Relaxed surfaces of YFe11Si (Imm2)

Miller indices refer to the conventional cell with roughly a = 8.4 Å, b = 4.8 Å, c = 8.4 Å. A slab's termination, or an adsorbate's site, needn't be the most stable one. Unless it was free, the lattice is the bulk crystal's, which may come from another functional.

A (101) slab (22 Fe, 2 Si and 2 Y atoms, net moment 57.1 μB), relaxed in r2SCAN with the first 11 atoms held:
26
Lattice="4.7708 0 0 2.3854 5.9852 0 0 0 25.9584" pbc="T T F"
Fe 4.771 4.747 10.933
Fe 2.385 1.465 10.968
Y 4.771 0.132 12.284
Fe 3.575 3.144 12.324
Fe 5.967 3.144 12.324
Fe 4.771 4.819 13.635
Si 2.385 1.587 13.72
Fe 4.771 2.334 14.456
Fe 2.385 4.059 14.476
Fe 1.196 0.212 15.295
Fe 3.575 0.212 15.295
Fe 2.385 4.679 7.736
Si 4.771 1.644 7.839
Fe 2.385 2.225 8.427
Fe 4.771 3.999 8.503
Fe 1.182 0.142 9.291
Fe 3.588 0.142 9.291
Fe 2.385 3.934 10.133
Fe 4.771 2.321 10.22
Fe 4.771 4.045 16.149
Fe 2.385 2.38 16.193
Fe 4.771 1.557 16.924
Fe 2.385 4.844 16.927
Y 2.385 0.209 18.197
Fe 3.581 3.207 18.26
Fe 5.961 3.207 18.26

A (112) slab (44 Fe, 4 Si and 4 Y atoms, net moment 114.7 μB), relaxed in r2SCAN with the first 18 atoms held:
52
Lattice="6.443 0 0 2.7246 8.9225 0 0 0 27.2046" pbc="T T F"
Si 3.092 7.666 12.027
Fe 5.804 0.927 12.119
Y 2.602 0.95 12.086
Fe 3.928 5.412 12.113
Fe 4.758 3.124 12.231
Fe 2.247 3.843 12.928
Fe 6.374 5.073 12.943
Fe 7.239 7.838 13.201
Fe 6.69 2.575 13.609
Fe 4.809 7.051 13.595
Fe 2.359 6.232 14.048
Fe 0.557 0.098 14.245
Fe 4.691 1.331 14.253
Si 2.133 2.03 14.999
Y 4.369 4.237 15.059
Fe 7.57 4.214 15.092
Fe 5.695 8.699 15.086
Fe 6.524 6.411 15.203
Fe 1.069 0.447 7.722
Fe 5.123 0.099 8.306
Fe 6.324 2.542 8.512
Fe 3.938 3.552 8.465
Fe 6.706 6.528 9.02
Si 1.373 4.384 9.071
Y 3.438 6.581 9.122
Fe 2.175 2.067 9.16
Fe 5.589 8.688 9.309
Fe 0.517 0.503 10.019
Fe 4.653 1.818 10.042
Fe 5.486 4.577 10.17
Fe 3.048 3.765 10.636
Fe 7.626 8.178 10.607
Fe 7.042 2.972 11.096
Fe 5.611 6.961 11.234
Fe 7.932 5.732 11.255
Fe 4.047 7.117 15.926
Fe 8.15 8.371 15.932
Fe 6.279 2.213 16.174
Fe 3.867 1.416 16.594
Fe 2.007 5.889 16.572
Fe 1.392 0.555 17.002
Fe 2.308 3.326 17.136
Fe 6.367 4.641 17.247
Si 4.021 5.371 17.819
Fe 4.73 3.138 18.112
Fe 2.935 7.478 18.098
Y 6.167 7.551 18.064
Fe 5.53 0.764 18.195
Fe 7.082 2.576 18.69
Fe 2.974 1.566 18.846
Fe 1.785 4.941 18.774
Fe 1.073 0.273 19.497

A (011) slab (33 Fe, 3 Si and 3 Y atoms, net moment 85.6 μB), relaxed in r2SCAN with the first 15 atoms held:
39
Lattice="6.443 0 0 -0.9583 6.3714 0 0 0 27.3896" pbc="T T F"
Fe 0.877 4.791 11.414
Si 5.118 1.141 11.813
Fe 0.971 0.745 12.932
Fe -0.319 3.029 12.913
Y 2.882 3.065 12.895
Fe 4.892 5.301 12.932
Fe 2.442 6.237 12.913
Fe 0.727 4.921 14.037
Fe 4.928 1.304 14.407
Fe 2.515 0.628 15
Fe 0.794 2.392 14.989
Fe 5.238 3.791 15
Fe 3.238 5.231 14.989
Fe -0.889 6.312 15.577
Si 3.351 2.661 15.976
Si -0.401 5.892 7.832
Fe 1.472 1.53 8.675
Y 4.747 1.46 8.719
Fe 4.19 4.688 8.675
Fe 0.15 3.868 9.019
Fe 1.682 5.648 9.019
Fe 2.518 3.379 9.849
Fe -0.709 6.157 10.321
Fe 2.639 0.94 10.83
Fe 0.573 2.231 10.82
Fe 4.948 3.622 10.83
Fe 3.364 5.473 10.82
Fe 4.087 0.436 17.093
Fe 1.612 1.398 17.097
Fe 5.662 2.265 17.093
Y 1.105 4.596 17.089
Fe 4.342 4.569 17.097
Fe 6.392 0.044 18.269
Fe 3.277 2.726 18.382
Fe 2.441 0.453 19.176
Fe 0.78 2.306 19.194
Fe 5.4 3.89 19.176
Fe 3.321 5.257 19.194
Fe 4.852 1.37 19.536

A (211) slab (44 Fe, 4 Si and 4 Y atoms, net moment 114.8 μB), relaxed in r2SCAN with the first 20 atoms held:
52
Lattice="6.443 0 0 -2.5743 8.967 0 0 0 27.0737" pbc="T T F"
Fe -0.691 2.979 11.644
Fe -1.593 5.733 11.88
Si 0.703 6.919 11.928
Fe 3.261 7.735 12.545
Fe 0.505 0.932 12.724
Y 3.746 0.962 12.697
Fe 2.421 5.424 12.703
Fe 1.625 3.123 12.866
Fe 4.135 3.892 13.508
Fe -0.03 5.059 13.566
Fe -0.874 7.872 13.771
Fe -0.376 2.578 14.199
Fe 1.54 7.07 14.178
Fe 3.985 6.279 14.602
Fe 5.658 0.067 14.838
Si 1.511 1.253 14.886
Fe 4.069 2.069 15.502
Fe 5.182 4.233 15.682
Y 1.98 4.263 15.655
Fe 0.654 8.724 15.661
Fe 0.552 7.836 7.825
Fe 2.617 1.357 8.112
Fe 5.072 0.421 8.18
Fe 0.561 4.869 8.292
Fe -1.509 8.729 8.897
Fe 0.164 2.438 9
Si 2.468 3.634 9.021
Fe 5.019 4.381 9.567
Fe 4.191 2.108 9.745
Fe -0.302 6.579 9.725
Y 2.919 6.582 9.674
Fe 0.865 8.76 10.009
Fe 5.882 0.574 10.542
Fe 1.728 1.79 10.665
Fe 0.884 4.572 10.78
Fe 3.325 3.773 11.243
Fe -1.181 8.224 11.272
Fe -0.134 6.424 15.883
Fe 2.372 7.178 16.487
Fe -1.809 8.367 16.552
Fe -0.059 2.216 16.686
Fe 2.343 1.43 17.162
Fe 4.302 5.887 17.269
Fe 4.811 0.566 17.46
Fe 4.089 3.276 17.776
Si -0.154 4.624 17.768
Fe 2.148 5.476 18.24
Fe 1.538 3.122 18.555
Y 0.11 7.617 18.586
Fe 0.547 0.877 18.741
Fe 3.328 7.654 18.672
Fe 3.268 1.485 19.283

A (110) slab (33 Fe, 3 Si and 3 Y atoms, net moment 85.5 μB), relaxed in r2SCAN with the first 15 atoms held:
39
Lattice="6.443 0 0 0.808 6.3922 0 0 0 27.4146" pbc="T T F"
Fe 3.368 2.992 11.466
Fe 0.216 0.147 11.799
Fe 4.208 0.87 12.395
Si 5.926 2.554 12.391
Fe 1.369 4.047 12.386
Fe 3.301 5.531 12.391
Fe 1.779 1.525 12.982
Fe 5.812 5.147 13.315
Fe 3.323 0.089 14.475
Fe 5.736 0.989 14.465
Fe 0.489 3.271 14.455
Y 3.69 3.31 14.465
Fe 1.685 5.584 14.465
Fe 1.602 1.435 15.615
Fe 5.7 4.982 15.949
Fe 1.813 1.643 7.912
Fe 4.183 0.773 8.178
Fe 5.844 2.565 8.209
Fe 3.159 5.572 8.204
Si 1.245 4.059 8.33
Fe 3.395 2.997 9.023
Fe 0.269 0.253 9.067
Fe 2.629 0.739 10.33
Fe 5.095 1.627 10.286
Fe 2.259 4.86 10.308
Y 5.448 4.875 10.285
Fe 1.024 2.529 10.358
Si 4.123 1.062 16.501
Fe 1.593 3.929 16.548
Fe 6.036 2.472 16.556
Fe 3.237 5.708 16.561
Fe 0.82 6.361 17.134
Fe 4.018 3.558 17.484
Fe 4.846 5.878 18.346
Fe 6.424 4.087 18.374
Y 1.889 1.683 18.65
Fe 5.157 1.72 18.685
Fe 2.39 4.939 18.712
Fe 6.913 6.103 19.646

A (312) slab (55 Fe, 5 Si and 5 Y atoms, net moment 143.9 μB), relaxed in r2SCAN with the first 21 atoms held:
65
Lattice="6.443 0 0 2.1024 12.6189 0 0 0 25.828" pbc="T T F"
Fe 4.85 7.459 10.98
Fe 3.261 9.56 11.158
Fe 5.752 4.725 11.397
Fe 1.391 1.033 11.872
Fe 2.421 7.351 11.854
Fe 5.569 9.981 12.317
Fe 1.625 5.152 12.552
Fe 6.413 7.198 12.777
Fe 0.505 2.989 12.926
Y 3.746 3.012 12.893
Fe 7.983 9.296 12.902
Si 5.38 12.524 12.851
Fe 4.135 6.05 12.995
Fe 3.084 11.36 13.082
Fe 5.835 0.843 13.259
Fe 3.985 8.627 13.499
Fe 6.067 4.935 13.974
Fe 7.097 11.252 13.955
Fe 1.701 1.264 14.419
Fe 6.301 9.054 14.653
Fe 4.647 11.1 14.879
Fe 8.032 12.12 7.73
Fe 2.583 2.345 8.365
Fe 7.386 9.953 8.582
Fe 5.546 12.12 8.615
Fe 5.052 1.428 8.711
Si 2.384 4.761 8.735
Y 2.961 7.75 8.722
Fe 6.18 7.741 8.706
Fe 3.282 10.852 8.828
Fe 6.642 3.495 8.893
Fe 5.097 5.616 9.122
Fe 1.045 0.812 9.32
Fe 4.208 3.465 9.767
Fe 5.272 9.736 9.759
Fe 7.32 6.114 10.203
Fe 3.378 1.271 10.466
Fe 1.7 3.34 10.707
Fe 3.324 5.397 10.824
Si 7.158 8.61 10.761
Fe 4.372 11.701 10.814
Y 7.606 11.736 10.829
Fe 5.893 2.129 10.886
Si 1.536 3.83 14.925
Y 2.003 6.894 14.945
Fe 4.114 0.595 15.015
Fe 5.185 6.903 14.988
Fe 2.37 9.934 15.134
Fe 5.698 2.65 15.164
Fe 4.013 4.744 15.339
Fe 2.207 12.539 15.612
Fe 3.211 2.58 16.046
Fe 4.295 8.822 16.161
Fe 6.394 5.128 16.405
Fe 2.386 0.365 16.73
Si 6.334 7.696 16.922
Fe 0.81 2.448 16.955
Y 6.631 10.86 17.093
Fe 4.943 1.278 17.158
Fe 2.346 4.623 17.177
Fe 4.221 6.425 17.218
Fe 2.167 8.561 17.225
Fe 3.324 10.831 17.161
Fe 4.837 3.788 17.518
Fe 0.413 0.268 18.127

A (112) slab (44 Fe, 4 Si and 4 Y atoms, net moment 115 μB), relaxed in r2SCAN with the first 21 atoms held:
52
Lattice="6.443 0 0 2.7246 8.9225 0 0 0 26.9326" pbc="T T F"
Fe 7.994 8.58 11.47
Fe 6.192 2.446 11.666
Fe 3.883 3.68 11.674
Si 7.768 4.379 12.421
Fe 2.162 2.125 12.507
Y 3.561 6.586 12.48
Fe 6.762 6.562 12.513
Fe 5.716 8.76 12.625
Fe 0.481 0.556 13.322
Fe 4.608 1.786 13.337
Fe 5.472 4.551 13.595
Fe 3.043 3.764 13.989
Fe 7.648 8.21 14.003
Fe 7.035 2.945 14.442
Fe 7.958 5.733 14.639
Fe 5.649 6.967 14.647
Si 3.092 7.666 15.393
Fe 5.804 0.927 15.486
Y 2.602 0.95 15.453
Fe 3.928 5.412 15.48
Fe 4.758 3.124 15.597
Fe 4.898 7.147 7.894
Fe 2.2 6.183 7.987
Fe 4.033 1.565 8.096
Fe 6.303 5.514 8.687
Fe 2.101 0.415 8.764
Fe 7.171 8.121 8.763
Si 5.995 1.088 9.464
Y 1.77 3.274 9.504
Fe 4.987 3.264 9.504
Fe 3.122 7.753 9.528
Fe 3.944 5.479 9.606
Fe 7.932 6.163 10.376
Fe 5.594 7.455 10.439
Fe 3.696 1.275 10.617
Fe 1.257 0.473 11.033
Fe 5.875 4.904 11.023
Fe 2.244 3.859 16.324
Fe 6.371 5.062 16.298
Fe 7.248 7.845 16.55
Fe 6.672 2.597 17.046
Fe 4.806 7.087 16.96
Fe 2.36 6.199 17.439
Fe 0.503 0.114 17.58
Fe 4.641 1.288 17.623
Si 2.231 2.041 18.198
Y 4.45 4.221 18.379
Fe 7.644 4.248 18.53
Fe 6.492 6.365 18.503
Fe 5.682 8.723 18.482
Fe 3.949 7.112 19.148
Fe 8.022 8.127 19.062

A (211) slab (44 Fe, 4 Si and 4 Y atoms, net moment 114.5 μB), relaxed in r2SCAN with the first 21 atoms held:
52
Lattice="6.443 0 0 -2.5743 8.967 0 0 0 26.9262" pbc="T T F"
Fe -1.499 8.645 11.439
Fe 0.173 2.433 11.675
Si 2.469 3.619 11.723
Fe 5.027 4.435 12.34
Fe 4.187 2.124 12.498
Fe -0.303 6.599 12.519
Y 2.938 6.629 12.492
Fe 0.817 8.79 12.661
Fe 5.902 0.591 13.303
Fe 1.736 1.759 13.361
Fe 0.893 4.572 13.566
Fe 3.306 3.769 13.973
Fe -1.184 8.245 13.994
Fe -0.691 2.979 14.397
Fe -1.593 5.733 14.632
Si 0.703 6.919 14.68
Fe 3.261 7.735 15.297
Y 3.746 0.962 15.45
Fe 0.505 0.932 15.477
Fe 2.421 5.424 15.456
Fe 1.625 3.123 15.619
Fe 4.3 6.176 8.019
Fe 1.702 7.107 7.971
Fe 2.287 1.49 8.091
Fe 0.235 5.454 8.68
Si 4.238 0.378 8.848
Fe -0.626 8.089 8.762
Fe 0.332 1.088 9.376
Fe 1.456 3.274 9.501
Y 4.697 3.283 9.516
Fe 3.376 7.785 9.54
Fe 2.596 5.469 9.678
Fe -1.391 6.228 10.357
Fe 0.912 7.459 10.465
Fe 2.632 1.305 10.579
Fe 5.086 0.471 11.05
Fe 0.594 4.925 11.038
Fe 4.136 3.896 16.291
Fe -0.033 5.059 16.324
Fe -0.879 7.878 16.481
Fe 1.562 7.094 16.92
Fe -0.388 2.6 17.064
Fe 3.996 6.26 17.364
Fe 5.756 0.047 17.533
Si 1.56 1.246 17.624
Fe 3.897 2.171 18.025
Y 1.876 4.265 18.36
Fe 0.723 8.759 18.367
Fe 5.082 4.349 18.495
Fe -0.063 6.418 18.513
Fe -1.628 8.105 18.993
Fe 2.412 7.159 19.131

A (100) slab (33 Fe, 3 Si and 3 Y atoms, net moment 85.7 μB), relaxed in r2SCAN with the first 13 atoms held:
39
Lattice="4.7708 0 0 0 8.5213 0 0 0 26.7124" pbc="T T F"
Fe 2.385 1.186 11.853
Fe 0 2.295 11.853
Y 2.385 4.218 11.853
Si 0 6.263 11.853
Fe 2.385 7.312 11.853
Fe 0 0.032 13.051
Fe 0 4.243 13.726
Fe 1.189 6.391 13.941
Fe 3.581 6.391 13.941
Fe 1.196 2.13 13.97
Fe 3.575 2.13 13.97
Fe 2.385 8.504 14.184
Fe 2.385 4.293 14.859
Fe 2.385 6.468 7.613
Y 0 0.006 7.738
Si 2.385 2.005 7.66
Fe 0 3.09 7.776
Fe 0 5.456 7.842
Fe 2.385 4.288 8.689
Fe 2.385 8.51 9.508
Fe 1.199 2.14 9.756
Fe 3.572 2.14 9.756
Fe 1.203 6.408 9.778
Fe 3.568 6.408 9.778
Fe 0 4.256 10.024
Fe 0 0.036 10.659
Si 2.385 2.01 16.049
Y 0 8.503 16.036
Fe 0 3.065 16.055
Fe 0 5.461 16.061
Fe 2.385 6.549 16.074
Fe 2.385 4.308 17.275
Fe 2.385 0.026 17.828
Fe 1.158 2.115 18.11
Fe 3.613 2.115 18.11
Fe 1.155 6.452 18.155
Fe 3.616 6.452 18.155
Fe 0 4.27 18.384
Fe 0 0.057 19.017

A (001) slab (33 Fe, 3 Si and 3 Y atoms, net moment 86.4 μB), relaxed in r2SCAN with the first 13 atoms held:
39
Lattice="4.7708 0 0 0 8.4069 0 0 0 26.9281" pbc="T T F"
Fe 2.385 4.203 11.911
Si 2.385 0 12.727
Fe 1.196 2.087 12.855
Fe 3.575 2.087 12.855
Fe 1.196 6.32 12.855
Fe 3.575 6.32 12.855
Fe 0 4.203 13.019
Fe 0 0 13.776
Y 2.385 4.203 14.943
Fe 2.385 1.198 15.017
Fe 0 2.33 14.968
Fe 0 6.076 14.968
Fe 2.385 7.209 15.017
Fe 0 0 7.731
Si 0 4.203 8.549
Fe 1.163 2.079 8.58
Fe 3.608 2.079 8.58
Fe 1.163 6.328 8.58
Fe 3.608 6.328 8.58
Fe 2.385 0 8.845
Fe 2.385 4.203 9.468
Y 0 0 10.71
Fe 2.385 1.9 10.687
Fe 2.385 6.507 10.687
Fe 0 3 10.769
Fe 0 5.407 10.769
Fe 0 0 16.161
Si 0 4.203 16.864
Fe 1.197 2.111 17.103
Fe 3.574 2.111 17.103
Fe 1.197 6.296 17.103
Fe 3.574 6.296 17.103
Fe 2.385 0 17.334
Fe 2.385 4.203 18.199
Y 0 0 19.111
Fe 0 3.014 19.105
Fe 0 5.393 19.105
Fe 2.385 1.987 19.241
Fe 2.385 6.42 19.241

A (013) slab (55 Fe, 5 Si and 5 Y atoms, net moment 144.1 μB), relaxed in r2SCAN with the first 24 atoms held:
65
Lattice="8.4069 0 0 -4.2035 8.3286 0 0 0 26.7502" pbc="T T F"
Fe 1.873 1.799 11.765
Fe 6.534 1.799 11.765
Fe -2.116 5.951 11.778
Fe 2.116 5.951 11.778
Fe 0 6.895 12.531
Fe 4.203 1.183 12.799
Fe 3.006 3.823 13.028
Fe 5.401 3.823 13.028
Y 0 3.861 12.964
Fe -2.116 8.006 13.002
Fe 2.116 8.006 13.002
Fe 4.203 6.508 13.182
Si 0 0.765 13.501
Fe 2.087 1.722 14.219
Fe 6.32 1.722 14.219
Fe -1.873 5.898 14.206
Fe 1.873 5.898 14.206
Fe 4.203 2.666 14.972
Fe 4.203 5.282 15.24
Fe 2.087 3.777 15.443
Fe 6.32 3.777 15.443
Y 0 7.96 15.405
Fe -3.006 7.922 15.469
Fe 3.006 7.922 15.469
Fe 4.203 6.935 7.769
Fe 0 1.368 8.007
Fe -2.155 8.149 8.086
Fe 2.155 8.149 8.086
Y 4.203 3.771 8.208
Fe -1.188 4.118 8.315
Fe 1.188 4.118 8.315
Fe 0 6.69 8.394
Si 4.203 0.81 8.688
Fe 2.096 1.85 9.296
Fe 6.311 1.85 9.296
Fe -2.382 6.03 9.269
Fe 2.382 6.03 9.269
Fe 0 2.804 10.116
Fe 0 5.475 10.397
Fe 2.13 3.908 10.566
Fe 6.277 3.908 10.566
Fe -1.217 8.038 10.579
Fe 1.217 8.038 10.579
Y 4.203 8.073 10.553
Fe 4.203 2.391 10.75
Si 4.203 5.004 11.047
Fe 0 2.254 15.634
Si 0 4.876 15.86
Fe 2.327 1.642 16.671
Fe 6.08 1.642 16.671
Fe -2.085 5.852 16.669
Fe 2.085 5.852 16.669
Fe 4.203 6.765 17.54
Fe 0 1.042 17.74
Fe -1.202 3.688 17.773
Fe 1.202 3.688 17.773
Y 4.203 3.736 17.777
Fe -2.04 7.899 17.95
Fe 2.04 7.899 17.95
Fe 0 6.271 18.073
Si 4.203 0.724 18.315
Fe 2.01 1.756 19.04
Fe 6.397 1.756 19.04
Fe -2.284 5.68 18.998
Fe 2.284 5.68 18.998

A (121) slab (55 Fe, 5 Si and 5 Y atoms, net moment 143 μB), relaxed in r2SCAN with the first 24 atoms held:
65
Lattice="6.443 0 0 -0.1503 11.9694 0 0 0 26.3897" pbc="T T F"
Fe 2.643 2.141 11.293
Fe 2.587 9.789 11.309
Fe 3.368 4.644 11.595
Fe 3.301 7.346 11.582
Y 4.649 0.008 12.082
Fe 1.369 5.952 12.092
Fe 1.297 11.937 12.086
Si 5.926 4.554 12.614
Fe 5.812 7.306 12.582
Fe 0.216 2.091 12.893
Fe 0.101 9.8 12.886
Fe 4.208 2.975 13.202
Fe 4.131 8.96 13.208
Fe 1.779 3.793 13.525
Fe 1.685 8.115 13.509
Fe 2.493 1.35 13.797
Fe 2.41 10.617 13.81
Fe 0.489 5.941 14.302
Y 3.69 5.981 14.298
Fe 0.411 11.926 14.308
Fe 5.004 1.31 14.798
Si 4.967 10.527 14.829
Fe 5.736 3.804 15.102
Fe 5.7 8.064 15.109
Fe 2.939 11.891 7.676
Y -0.126 11.94 7.754
Fe 1.333 7.377 8.17
Si 1.318 4.51 8.31
Fe 1.876 2.11 8.681
Fe 5.961 3.004 8.678
Fe 5.912 8.941 8.685
Fe 1.778 9.805 8.739
Fe 4.253 1.344 9.29
Fe 3.454 3.758 9.281
Fe 3.417 8.183 9.257
Fe 4.206 10.65 9.345
Fe 2.321 5.981 9.815
Y 5.518 5.986 9.811
Fe 2.155 11.929 9.878
Fe 0.266 1.269 10.361
Si 0.226 10.581 10.447
Fe 1.046 3.816 10.719
Fe 1.023 8.081 10.651
Fe 5.106 2.981 10.96
Fe 5.03 8.96 10.956
Fe 3.281 2.977 15.425
Fe 3.241 8.943 15.447
Fe 0.884 2.132 15.723
Fe 0.833 9.767 15.745
Fe 1.686 4.714 16.127
Fe 1.578 7.328 16.055
Fe 6.004 5.975 16.53
Fe 5.947 11.923 16.528
Y 2.683 11.962 16.526
Si 4.177 4.548 17.014
Fe 4.942 2.131 17.108
Fe 3.987 7.213 17.086
Fe 4.84 9.723 17.113
Fe 2.45 2.893 17.698
Fe 0.093 3.782 17.701
Fe 0.02 8.12 17.742
Fe 2.4 9.088 17.736
Fe 0.603 1.347 18.241
Fe 0.497 10.578 18.231
Fe 4.799 11.911 18.557
